Relaxed structures from a DFT study of the coincidence interface of Ru(0001) with O-terminated α-quartz SiO2(0001)

They can include metastable forms and reference structures, such as a clean host or a free molecule. Learned potentials proposed many of the starting structures, and made any amorphous part.

A slab (O48Ru49Si20), relaxed in r2SCAN with the first 12 atoms held:
117
Lattice="9.4652 2.342 0 -6.7608 7.0261 0 0 0 30.3559" pbc="T T F"
Si 2.101 1.39 23.189
Si 6.833 2.561 23.189
Si -1.28 4.903 23.189
Si 3.453 6.074 23.189
O -1.455 3.447 23.828
O 3.278 4.618 23.828
O -4.835 6.96 23.828
O -0.102 8.131 23.828
O 1.898 2.479 24.356
O 6.63 3.65 24.356
O -1.483 5.992 24.356
O 3.25 7.163 24.356
Ru -1.005 2.413 7.143
Ru 4.404 2.401 7.145
Ru 7.105 2.41 7.144
Ru -2.349 4.747 7.149
Ru 3.067 4.749 7.139
Ru -6.425 7.087 7.146
Ru 1.701 7.087 7.132
Ru 4.386 7.096 7.129
Ru 1.682 2.4 7.158
Ru 0.354 4.753 7.162
Ru 5.754 4.772 7.156
Ru -3.705 7.117 7.151
Ru -1.013 7.101 7.152
Ru 0.339 1.636 9.215
Ru 3.032 1.634 9.196
Ru 5.772 1.637 9.195
Ru -3.712 3.979 9.187
Ru -0.996 3.97 9.209
Ru 1.699 3.967 9.209
Ru 4.408 4.002 9.197
Ru 7.119 3.984 9.196
Ru -5.085 6.316 9.187
Ru -2.357 6.305 9.194
Ru 0.357 6.295 9.201
Ru 3.037 6.305 9.167
Ru 1.703 8.65 9.19
Ru -1.02 2.399 11.315
Ru 4.436 2.429 11.261
Ru 7.139 2.444 11.348
Ru -2.312 4.743 11.347
Ru 5.795 4.771 11.345
Ru -3.737 7.091 11.295
Ru -1.001 7.09 11.288
Ru 1.719 7.082 11.323
Ru 4.342 7.103 11.3
Ru 0.319 0.092 11.357
Ru 1.642 2.398 11.379
Ru 0.363 4.698 11.377
Ru 3.051 4.785 11.353
Ru 3.133 1.625 13.269
Ru 5.73 1.623 13.295
Ru 4.427 3.943 13.329
Ru -3.766 4.178 13.314
Ru -2.361 6.342 13.307
Ru -5.042 6.314 13.383
Ru 0.337 6.41 13.385
Ru 1.963 3.877 13.454
Ru 7.155 3.933 13.526
Ru 1.596 8.569 13.459
O 0.883 4.938 14.711
O -6.454 6.899 14.723
O -0.966 2.104 14.829
O 4.503 1.115 14.931
O 6.07 5.32 14.885
O -3.949 5.399 14.979
O 3.541 3.531 15.158
O 0.675 7.33 15.198
Si -0.2 1.055 15.784
Si 4.322 2.352 16.014
Si -3.401 4.222 16.005
Si 1.187 5.988 15.998
O 2.718 6.192 16.402
O 1.064 1.737 16.502
O 5.76 2.881 16.495
O -1.994 4.798 16.489
O 8.325 2.695 16.886
O 3.529 1.734 17.248
O 0.387 5.387 17.239
O 5.138 6.177 17.237
Si 6.893 2.66 17.654
Si 2.032 1.504 17.806
Si -1.076 4.985 17.827
Si 3.608 6.033 17.769
O -4.9 7.027 18.328
O 3.339 4.586 18.393
O -0.065 8.26 18.355
O -1.125 3.582 18.583
O 6.777 3.852 18.71
O -1.558 6.18 18.778
O 3.262 7.193 18.815
O 1.762 2.58 18.955
Si -5.609 6.183 19.536
Si -0.878 7.46 19.529
Si -2.096 2.735 19.588
Si 2.491 3.879 19.607
O 4.686 1.324 20.113
O 9.408 2.358 20.144
O -3.344 3.601 20.106
O 1.329 4.849 20.12
O -4.528 5.828 20.658
O 0.148 7.049 20.689
O -1.191 2.26 20.806
O 3.517 3.522 20.78
Si -3.692 4.615 21.346
Si -0.315 1.039 21.398
Si 4.402 2.305 21.391
Si 1.012 5.852 21.37
O 1.083 1.618 21.921
O 5.81 2.851 21.931
O -2.319 5.183 21.941
O 2.4 6.395 21.955
O 3.582 1.531 22.522
O 8.325 2.642 22.545
O 0.18 5.071 22.489
O 4.906 6.207 22.459

A slab (O48Ru50Si20), relaxed in r2SCAN with the first 12 atoms held:
118
Lattice="9.4652 2.342 0 -6.7608 7.0261 0 0 0 30.3559" pbc="T T F"
Si 2.101 1.39 23.189
Si 6.833 2.561 23.189
Si -1.28 4.903 23.189
Si 3.453 6.074 23.189
O -1.455 3.447 23.828
O 3.278 4.618 23.828
O -4.835 6.96 23.828
O -0.102 8.131 23.828
O 1.898 2.479 24.356
O 6.63 3.65 24.356
O -1.483 5.992 24.356
O 3.25 7.163 24.356
Ru -1.856 1.962 6.997
Ru 0.871 1.968 6.989
Ru 3.562 1.98 6.978
Ru 6.271 1.966 6.98
Ru -3.199 4.295 7.002
Ru -0.49 4.299 6.981
Ru 2.197 4.308 6.968
Ru 4.913 4.309 6.987
Ru -4.544 6.638 6.984
Ru -1.847 6.637 6.998
Ru 0.85 6.643 6.98
Ru 3.552 6.665 6.993
Ru 2.197 8.999 6.99
Ru -0.508 1.175 9.048
Ru 2.22 1.181 9.026
Ru 0.855 3.527 9.024
Ru 3.56 3.527 9.029
Ru 6.265 3.522 9.036
Ru -0.489 5.848 9.024
Ru 2.204 5.877 9.027
Ru 4.911 5.871 9.041
Ru -1.838 8.222 9.027
Ru 0.855 8.21 9.046
Ru 3.549 8.225 9.035
Ru -1.846 3.516 9.069
Ru -3.2 5.868 9.061
Ru 3.567 1.98 11.147
Ru 2.199 4.324 11.147
Ru -1.813 6.625 11.14
Ru 0.876 1.955 11.151
Ru 6.27 1.961 11.159
Ru -3.175 4.296 11.173
Ru -0.507 4.264 11.213
Ru 4.93 4.288 11.168
Ru 7.596 4.278 11.184
Ru -4.56 6.628 11.175
Ru 0.839 6.659 11.169
Ru 3.525 6.679 11.17
Ru 2.184 8.95 11.198
Ru 2.259 1.199 13.173
Ru -0.449 1.261 13.208
Ru 0.938 3.543 13.237
Ru 3.56 3.538 13.199
Ru -3.182 5.948 13.203
Ru 2.274 5.868 13.218
Ru 4.907 5.853 13.16
Ru -1.856 8.174 13.188
Ru -0.616 5.76 13.274
Ru 3.734 8.148 13.373
Ru -1.81 3.48 13.473
O 0.745 6.41 14.594
O 2.483 9.181 14.62
O 6.065 5.764 14.821
O -1.111 2.06 14.937
O 5.345 1.37 14.995
O -4.31 5.85 15.01
O 3.822 3.543 15.105
O 1.123 3.94 15.16
Si -0.379 0.916 15.886
Si -3.664 4.639 15.923
Si 1.127 5.388 15.887
Si 4.557 2.408 15.999
O 1.031 1.422 16.424
O 2.49 6.079 16.402
O -2.269 5.168 16.496
O 3.549 1.552 16.917
O 5.673 3.129 16.884
O 8.218 2.647 17.058
O 4.924 6.386 17.104
O 0.172 5.299 17.16
Si 2.118 1.4 17.652
Si 3.453 6.114 17.723
Si -1.283 4.973 17.78
Si 6.823 2.617 17.894
O -1.421 3.47 18.337
O 3.371 4.685 18.432
O -4.766 6.997 18.367
O -0.18 8.135 18.365
O 1.875 2.592 18.702
O 3.124 7.303 18.752
O -1.592 6.024 18.941
O 6.82 3.637 19.112
Si 2.51 3.843 19.533
Si -5.625 6.215 19.517
Si -2.119 2.729 19.625
Si -0.909 7.344 19.593
O -0.029 0.133 20.096
O -3.361 3.595 20.146
O 1.306 4.735 20.11
O 4.671 1.222 20.178
O 3.501 3.433 20.718
O -4.614 5.78 20.679
O 0.181 6.988 20.708
O -1.043 2.461 20.778
Si -0.3 1.138 21.363
Si 4.396 2.266 21.399
Si -3.71 4.622 21.368
Si 1.03 5.765 21.355
O 1.115 1.642 21.914
O 5.784 2.845 21.949
O 2.422 6.321 21.924
O -2.335 5.207 21.954
O 8.292 2.732 22.474
O 0.186 5.03 22.496
O 4.924 6.21 22.507
O 3.594 1.527 22.565

A slab (O48Ru52Si20), relaxed in r2SCAN with the first 12 atoms held:
120
Lattice="9.4652 2.342 0 -6.7608 7.0261 0 0 0 30.3559" pbc="T T F"
Si 2.101 1.39 23.189
Si 6.833 2.561 23.189
Si -1.28 4.903 23.189
Si 3.453 6.074 23.189
O -1.455 3.447 23.828
O 3.278 4.618 23.828
O -4.835 6.96 23.828
O -0.102 8.131 23.828
O 1.898 2.479 24.356
O 6.63 3.65 24.356
O -1.483 5.992 24.356
O 3.25 7.163 24.356
Ru 1.376 0.35 6.925
Ru 0.028 2.695 6.926
Ru 2.729 2.695 6.934
Ru 5.427 2.693 6.935
Ru 8.131 2.695 6.923
Ru -4.032 5.04 6.922
Ru -1.326 5.035 6.921
Ru 1.376 5.035 6.921
Ru 4.081 5.035 6.926
Ru 6.784 5.038 6.922
Ru -2.679 7.379 6.922
Ru 0.024 7.382 6.925
Ru 2.731 7.381 6.928
Ru -1.326 1.904 8.977
Ru 1.374 1.909 8.985
Ru 4.066 1.907 8.994
Ru 6.786 1.919 8.988
Ru 5.431 4.25 8.983
Ru -2.679 4.259 8.979
Ru 0.027 4.251 8.975
Ru 2.731 4.263 8.986
Ru -4.04 6.603 8.981
Ru -1.334 6.598 8.967
Ru 1.379 6.597 8.976
Ru 4.082 6.592 8.977
Ru 2.728 8.944 8.977
Ru 0.005 2.682 11.132
Ru 5.419 2.701 11.139
Ru 8.135 2.69 11.147
Ru -1.315 5.035 11.128
Ru 1.394 5.027 11.127
Ru 4.079 5.017 11.144
Ru 6.788 5.018 11.105
Ru -4.036 5.058 11.11
Ru -2.694 7.358 11.144
Ru 0.027 7.374 11.106
Ru 2.734 7.373 11.122
Ru 2.725 2.707 11.15
Ru -5.381 7.365 11.159
Ru -2.716 4.207 13.1
Ru 1.332 6.595 13.143
Ru -1.333 1.905 13.2
Ru 1.367 1.896 13.173
Ru 4.085 1.866 13.186
Ru 6.729 1.89 13.164
Ru 0.064 4.234 13.156
Ru 5.432 4.289 13.242
Ru -1.31 6.606 13.169
Ru 4.117 6.589 13.162
Ru 2.71 8.912 13.194
Ru 2.646 4.249 13.299
Ru -4.043 6.556 13.255
O 5.608 6.023 14.736
O 4.111 3.42 14.761
O -1.415 8.275 14.791
O 1.357 4.083 14.905
O 0.535 6.511 14.962
O -1.248 1.935 15.13
O 2.585 8.918 15.108
O -4.086 6.209 15.192
Si 4.695 2.321 15.88
Si -3.652 4.831 15.94
Si 1.201 5.389 15.936
Si -0.358 0.887 16.011
O 1.047 1.595 16.39
O -2.118 4.976 16.396
O 2.599 5.982 16.46
O 5.846 3.031 16.713
O 3.591 1.631 16.797
O 0.314 4.948 17.187
O 4.989 6.612 17.185
O 8.359 2.782 17.354
Si 2.161 1.493 17.577
Si -1.204 4.818 17.738
Si 3.539 6.203 17.776
Si 6.864 2.63 17.931
O -4.759 7.112 18.337
O -0.174 8.134 18.344
O -1.449 3.374 18.385
O 2.018 2.699 18.619
O 3.551 4.805 18.555
O -1.513 5.974 18.81
O 3.111 7.406 18.751
O 6.613 3.645 19.135
Si 2.618 3.896 19.535
Si -5.608 6.313 19.494
Si -0.896 7.289 19.539
Si -2.215 2.697 19.659
O -0.017 0.198 20.109
O -3.407 3.641 20.149
O 1.371 4.723 20.117
O -2.089 8.163 20.159
O 3.549 3.393 20.727
O -4.589 5.861 20.651
O 0.184 6.945 20.666
O -1.158 2.426 20.83
Si 1.04 5.748 21.347
Si -0.318 1.159 21.394
Si 4.416 2.196 21.378
Si -3.724 4.683 21.362
O 1.09 1.69 21.941
O 5.801 2.785 21.93
O 2.412 6.33 21.938
O -2.336 5.228 21.956
O 3.59 1.485 22.547
O 8.309 2.714 22.507
O 0.182 5.016 22.483
O 4.912 6.266 22.501

A slab (O48Ru51Si20), relaxed in r2SCAN with the first 12 atoms held:
119
Lattice="9.4652 2.342 0 -6.7608 7.0261 0 0 0 30.3559" pbc="T T F"
Si 2.101 1.39 23.189
Si 6.833 2.561 23.189
Si -1.28 4.903 23.189
Si 3.453 6.074 23.189
O -1.455 3.447 23.828
O 3.278 4.618 23.828
O -4.835 6.96 23.828
O -0.102 8.131 23.828
O 1.898 2.479 24.356
O 6.63 3.65 24.356
O -1.483 5.992 24.356
O 3.25 7.163 24.356
Ru 1.481 7.421 6.949
Ru 0.115 0.395 6.955
Ru -1.229 2.745 6.961
Ru 1.476 2.746 6.977
Ru 4.185 2.74 6.967
Ru 6.88 2.732 6.956
Ru -2.584 5.073 6.975
Ru 0.12 5.078 6.961
Ru 2.833 5.08 6.958
Ru 5.545 5.089 6.969
Ru -3.928 7.427 6.958
Ru -1.224 7.415 6.972
Ru 4.18 7.44 6.957
Ru 0.115 1.972 9.016
Ru 2.834 1.955 9.02
Ru 5.539 1.963 9.019
Ru -3.93 4.294 9.02
Ru -1.229 4.302 9.05
Ru 1.473 4.309 9.012
Ru 4.186 4.309 9.025
Ru 6.888 4.316 9.008
Ru -2.576 6.632 9.023
Ru 0.127 6.628 9.01
Ru 2.826 6.637 8.994
Ru -5.28 6.66 9.007
Ru 1.474 8.982 9.006
Ru 0.132 0.38 11.125
Ru 1.491 2.751 11.145
Ru 4.191 2.762 11.133
Ru -1.213 7.408 11.148
Ru 1.473 7.405 11.133
Ru 4.183 7.453 11.123
Ru -1.263 2.766 11.172
Ru 6.906 2.765 11.157
Ru -2.572 5.064 11.194
Ru 0.103 5.072 11.194
Ru 2.846 5.083 11.161
Ru 5.548 5.067 11.194
Ru -3.931 7.412 11.161
Ru 5.541 1.949 13.144
Ru 0.11 1.975 13.123
Ru 2.884 1.932 13.169
Ru -4.006 4.348 13.243
Ru 1.498 4.28 13.211
Ru 2.872 6.637 13.17
Ru -5.376 6.658 13.222
Ru 0.156 6.672 13.222
Ru 1.495 8.941 13.155
Ru 4.134 4.258 13.255
Ru -2.595 6.707 13.258
Ru 7.005 4.251 13.46
O 4.33 1.391 14.745
O -3.064 3.398 14.751
O -3.866 5.729 14.826
O -0.905 1.895 14.918
O 2.769 8.859 14.89
O 1.227 4.246 15.089
O 0.102 6.606 15.143
O 4.029 3.917 15.203
Si -0.192 0.774 15.906
Si -3.387 4.554 15.905
Si 4.448 2.541 15.955
Si 1.033 5.58 16.011
O 1.16 1.454 16.44
O 5.966 2.707 16.449
O 2.449 6.287 16.36
O -2.104 5.126 16.628
O 4.976 6.353 16.914
O 3.589 1.937 17.156
O 8.403 2.635 17.153
O 0.35 5.121 17.387
Si 3.508 6.183 17.604
Si 2.134 1.549 17.75
Si 6.908 2.506 17.762
Si -1.15 4.905 17.934
O 3.341 4.762 18.336
O -1.388 3.407 18.434
O -0.092 8.078 18.384
O -4.652 7.135 18.454
O 3.3 7.369 18.659
O 1.758 2.709 18.789
O 6.63 3.647 18.855
O -1.507 5.994 19.048
Si 2.51 3.965 19.508
Si -5.528 6.252 19.514
Si -2.219 2.614 19.591
Si -0.874 7.37 19.632
O 0.004 0.07 20.115
O 4.691 1.278 20.137
O 1.338 4.869 20.125
O 6.043 5.867 20.135
O 3.545 3.519 20.652
O -4.55 5.777 20.684
O -1.204 2.265 20.771
O 0.172 7.084 20.809
Si -0.315 1.058 21.379
Si 4.396 2.325 21.356
Si -3.7 4.576 21.359
Si 1.029 5.84 21.399
O 1.064 1.644 21.94
O 5.791 2.867 21.941
O -2.314 5.148 21.93
O 2.428 6.383 21.95
O 3.562 1.58 22.499
O 8.311 2.642 22.51
O 0.195 5.05 22.511
O 4.928 6.196 22.513

A slab (O48Ru51Si20), relaxed in r2SCAN with the first 12 atoms held:
119
Lattice="9.4652 2.342 0 -6.7608 7.0261 0 0 0 30.3559" pbc="T T F"
Si 2.101 1.39 23.189
Si 6.833 2.561 23.189
Si -1.28 4.903 23.189
Si 3.453 6.074 23.189
O -1.455 3.447 23.828
O 3.278 4.618 23.828
O -4.835 6.96 23.828
O -0.102 8.131 23.828
O 1.898 2.479 24.356
O 6.63 3.65 24.356
O -1.483 5.992 24.356
O 3.25 7.163 24.356
Ru -1.049 1.983 7.112
Ru 1.647 1.969 7.122
Ru 4.36 1.969 7.115
Ru 7.07 1.971 7.119
Ru -2.408 4.313 7.116
Ru 0.303 4.309 7.13
Ru 3.002 4.305 7.112
Ru 5.715 4.322 7.104
Ru 1.644 6.646 7.126
Ru -3.757 6.659 7.121
Ru -1.053 6.656 7.127
Ru 4.345 6.653 7.104
Ru 2.994 9.002 7.105
Ru 7.077 3.532 9.15
Ru 5.705 5.888 9.142
Ru 0.295 1.194 9.182
Ru 2.99 1.191 9.165
Ru -1.038 3.533 9.18
Ru 1.643 3.526 9.18
Ru 4.359 3.541 9.159
Ru 0.308 5.849 9.201
Ru -5.127 5.883 9.151
Ru -2.41 5.878 9.172
Ru 3.003 5.87 9.15
Ru -1.032 8.212 9.172
Ru 1.665 8.211 9.178
Ru 4.4 1.98 11.245
Ru 5.732 4.311 11.248
Ru -1.022 1.98 11.309
Ru 1.616 1.957 11.348
Ru 7.101 1.964 11.322
Ru -2.374 4.306 11.299
Ru 3.004 4.283 11.302
Ru -3.804 6.643 11.296
Ru -1.051 6.632 11.291
Ru 1.642 6.649 11.339
Ru 4.332 6.674 11.299
Ru 2.978 9.016 11.325
Ru 0.311 4.249 11.41
Ru 3.117 1.22 13.27
Ru 4.408 3.553 13.276
Ru 3.045 5.84 13.335
Ru 5.718 5.848 13.264
Ru -2.5 5.872 13.314
Ru -1.092 8.194 13.293
Ru 7.076 3.503 13.352
Ru -5.063 5.835 13.443
Ru 0.277 5.968 13.392
Ru 1.848 3.499 13.494
Ru 1.578 8.128 13.468
Ru -1.169 3.542 13.595
O -0.933 1.75 14.638
O 2.962 8.883 14.761
O 0.702 4.522 14.878
O -2.278 8.053 14.962
O -2.815 3.439 15.071
O 3.539 3.445 15.133
O -3.878 5.825 15.088
O 0.51 7.017 15.18
Si -0.177 0.785 15.73
Si 4.327 2.284 16.001
Si 1.07 5.731 16.025
Si -3.354 4.629 16.066
O 2.638 6.006 16.277
O 1.054 1.57 16.409
O 5.762 2.833 16.473
O -2.102 5.301 16.785
O 8.299 2.588 16.869
O 5.059 6.305 17.075
O 3.515 1.73 17.252
O 0.388 5.273 17.382
Si 6.867 2.566 17.645
Si 3.57 6.048 17.653
Si 2.006 1.495 17.762
Si -1.093 5.005 18.01
O -0.121 8.154 18.324
O 3.37 4.633 18.377
O -4.891 7.05 18.365
O -1.27 3.486 18.46
O 3.177 7.242 18.653
O 1.703 2.657 18.827
O 6.757 3.712 18.751
O -1.417 6.044 19.165
Si 2.47 3.91 19.55
Si -5.642 6.144 19.496
Si -2.133 2.646 19.565
Si -0.817 7.469 19.642
O 4.723 1.339 20.147
O -3.364 3.507 20.122
O 1.322 4.887 20.099
O 2.633 9.338 20.146
O -4.571 5.709 20.597
O -1.148 2.248 20.75
O 3.472 3.498 20.728
O 0.271 7.188 20.783
Si -3.696 4.555 21.34
Si -0.307 1.02 21.381
Si 4.391 2.336 21.396
Si 1.035 5.878 21.375
O 1.093 1.593 21.904
O 5.791 2.895 21.95
O -2.338 5.155 21.941
O 2.442 6.378 21.938
O 3.582 1.556 22.529
O 8.317 2.654 22.535
O 0.17 5.095 22.466
O 4.921 6.181 22.488

A slab (O48Ru53Si20), relaxed in r2SCAN with the first 12 atoms held:
121
Lattice="9.4652 2.342 0 -6.7608 7.0261 0 0 0 30.3559" pbc="T T F"
Si 2.101 1.39 23.189
Si 6.833 2.561 23.189
Si -1.28 4.903 23.189
Si 3.453 6.074 23.189
O -1.455 3.447 23.828
O 3.278 4.618 23.828
O -4.835 6.96 23.828
O -0.102 8.131 23.828
O 1.898 2.479 24.356
O 6.63 3.65 24.356
O -1.483 5.992 24.356
O 3.25 7.163 24.356
Ru -0.018 0.376 6.804
Ru -1.366 2.726 6.802
Ru 1.339 2.72 6.796
Ru 4.039 2.718 6.788
Ru 6.75 2.715 6.802
Ru -2.728 5.062 6.814
Ru -0.016 5.062 6.806
Ru 2.689 5.062 6.797
Ru 5.398 5.066 6.796
Ru -4.065 7.393 6.804
Ru -1.366 7.402 6.807
Ru 1.338 7.409 6.808
Ru 4.047 7.405 6.817
Ru 5.389 1.936 8.837
Ru 1.324 4.281 8.832
Ru 4.038 4.281 8.843
Ru 6.741 4.285 8.839
Ru -0.01 1.932 8.858
Ru 2.687 1.929 8.851
Ru -4.083 4.279 8.871
Ru -1.363 4.293 8.865
Ru -5.423 6.63 8.86
Ru -2.72 6.619 8.872
Ru -0.004 6.618 8.861
Ru 2.686 6.62 8.862
Ru 1.342 8.951 8.859
Ru -0.008 0.364 11.026
Ru -1.356 2.733 10.97
Ru 1.344 2.722 10.993
Ru 4.034 2.734 10.967
Ru 6.74 2.726 10.974
Ru 2.683 5.038 10.975
Ru -2.723 5.071 11.015
Ru -0.012 5.073 11.047
Ru 5.371 5.058 11
Ru -4.081 7.386 11.045
Ru -1.35 7.393 10.999
Ru 4.036 7.418 11.03
Ru 1.339 7.407 11.058
Ru -0.024 1.932 13.012
Ru 2.717 1.934 13.03
Ru 5.34 1.901 12.975
Ru -1.402 4.261 13.05
Ru 6.738 4.316 13.005
Ru 8.038 2.155 13.093
Ru -4.066 4.239 13.08
Ru 1.324 4.237 13.063
Ru 4.013 4.265 13.106
Ru 2.794 6.515 13.072
Ru -0.077 6.58 13.14
Ru -2.689 6.657 13.135
Ru -5.492 6.645 13.22
O 4.224 1.385 14.622
O -3.878 5.741 14.642
O -1.064 1.338 14.72
O -2.738 3.549 14.694
Ru 1.798 7.544 14.836
O 1.163 4.07 15.039
O 3.967 3.93 15.069
O 0.153 6.508 15.208
O -6.186 6.485 15.306
Si 4.298 2.542 15.826
Si -3.411 4.617 15.772
Si -0.245 0.715 15.997
Si 0.926 5.275 16.048
O 5.771 2.648 16.457
O 2.27 6.147 16.49
O 4.87 6.305 16.643
O 0.736 1.742 16.711
O -2.301 5.286 16.699
O 3.312 1.982 16.948
O 8.222 2.364 17.049
O 0.171 4.887 17.383
Si 3.541 6.12 17.567
Si 6.739 2.374 17.726
Si 1.976 1.636 17.771
Si -1.345 4.845 17.947
O -1.667 3.325 18.314
O 3.422 4.714 18.33
O -0.27 7.934 18.319
O -4.734 7.175 18.372
O 3.378 7.336 18.58
O 1.799 2.727 18.917
O 6.577 3.489 18.865
O -1.559 5.866 19.154
Si -5.496 6.226 19.465
Si -2.299 2.492 19.566
Si 2.571 3.998 19.558
Si -0.96 7.293 19.656
O 4.633 1.246 20.148
O 1.413 4.956 20.104
O -6.733 6.999 20.129
O 5.999 5.727 20.196
O -1.153 2.202 20.637
O -4.46 5.734 20.571
O 3.596 3.558 20.702
O 0.143 7.093 20.798
Si -3.685 4.534 21.344
Si -0.297 1.02 21.35
Si 4.402 2.313 21.372
Si 1.029 5.873 21.402
O 1.076 1.621 21.916
O 5.811 2.842 21.921
O -2.305 5.115 21.913
O 2.416 6.426 21.969
O 3.569 1.582 22.518
O 8.307 2.662 22.496
O 0.191 5.049 22.484
O 4.918 6.226 22.513

A slab (O48Ru53Si20), relaxed in r2SCAN with the first 12 atoms held:
121
Lattice="9.4652 2.342 0 -6.7608 7.0261 0 0 0 30.3559" pbc="T T F"
Si 2.101 1.39 23.189
Si 6.833 2.561 23.189
Si -1.28 4.903 23.189
Si 3.453 6.074 23.189
O -1.455 3.447 23.828
O 3.278 4.618 23.828
O -4.835 6.96 23.828
O -0.102 8.131 23.828
O 1.898 2.479 24.356
O 6.63 3.65 24.356
O -1.483 5.992 24.356
O 3.25 7.163 24.356
Ru -0.652 1.657 6.786
Ru 2.059 1.654 6.795
Ru 4.758 1.657 6.8
Ru -2 4.004 6.789
Ru 0.71 4.006 6.79
Ru 3.41 4.004 6.794
Ru 6.114 4.004 6.789
Ru -6.058 6.338 6.8
Ru -0.641 6.349 6.814
Ru 2.049 6.347 6.805
Ru 4.756 6.344 6.801
Ru -3.35 6.352 6.799
Ru 0.707 8.68 6.799
Ru 0.7 0.871 8.83
Ru -0.649 3.22 8.838
Ru 2.051 3.225 8.832
Ru 7.465 3.204 8.847
Ru 6.099 5.566 8.821
Ru 3.412 0.869 8.851
Ru 4.764 3.215 8.854
Ru -4.698 5.561 8.85
Ru -2.005 5.564 8.853
Ru 0.691 5.565 8.864
Ru 3.407 5.575 8.851
Ru -0.643 7.918 8.86
Ru 2.049 7.906 8.874
Ru 4.767 1.65 11.021
Ru -0.648 1.665 10.956
Ru 2.046 1.669 10.971
Ru -2.007 3.989 10.957
Ru 0.686 4.009 10.99
Ru 3.415 4.014 10.96
Ru 6.117 4.006 10.97
Ru -6.059 6.329 10.994
Ru -3.351 6.347 11.039
Ru -0.655 6.366 11.023
Ru 2.046 6.354 10.997
Ru 4.749 6.361 11.023
Ru 0.692 8.669 11.088
Ru 0.685 0.815 12.975
Ru 4.751 3.221 13.004
Ru 2.039 3.262 13.001
Ru 7.477 3.314 13.032
Ru 3.374 5.548 13.043
Ru 6.064 5.532 13.022
Ru 3.355 1.096 13.087
Ru -0.684 3.194 13.061
Ru -1.881 5.445 13.067
Ru -4.76 5.514 13.115
Ru 0.702 5.531 13.072
Ru -0.728 7.922 13.207
Ru 2.099 7.997 13.247
O 3.698 2.609 14.698
O 2.014 4.802 14.679
O -6.65 6.957 14.748
O 0.875 6.997 14.655
O -1.173 2.174 14.808
Ru -2.901 6.447 14.824
O 5.748 5.283 14.983
O -4.525 5.407 15.188
O -1.45 7.735 15.336
Si -0.438 1.092 15.781
Si 1.327 5.847 15.769
Si 4.445 1.946 15.995
Si -3.82 4.139 16.022
O -2.423 4.934 16.437
O 0.824 1.707 16.568
O 0.137 5.163 16.615
O 2.435 6.484 16.714
O 8 2.771 16.8
O 5.394 2.932 16.802
O 3.344 1.236 16.934
O 4.913 6.115 17.378
Si -1.187 4.943 17.549
Si 1.907 1.283 17.708
Si 6.705 2.71 17.753
Si 3.401 6.035 17.949
O -1.259 3.534 18.308
O 3.092 4.513 18.32
O -5.104 6.821 18.252
O -0.065 8.275 18.399
O -1.416 6.127 18.589
O 1.872 2.338 18.906
O 6.685 3.856 18.851
O 3.178 7.047 19.159
Si -2.104 2.81 19.534
Si -0.829 7.35 19.496
Si 2.46 3.691 19.582
Si -5.687 6.14 19.627
O -3.295 3.728 20.082
O -2.056 8.149 20.145
O 9.372 2.403 20.175
O 1.285 4.579 20.2
O 0.211 6.877 20.604
O -1.096 2.396 20.701
O 3.604 3.398 20.654
O -4.522 5.922 20.703
Si -0.319 1.143 21.383
Si 4.433 2.192 21.36
Si -3.687 4.684 21.358
Si 1.038 5.705 21.362
O 1.095 1.67 21.916
O 5.824 2.775 21.901
O -2.306 5.232 21.95
O 2.408 6.306 21.929
O 4.904 6.239 22.441
O 3.582 1.506 22.519
O 8.307 2.77 22.533
O 0.194 5.029 22.53
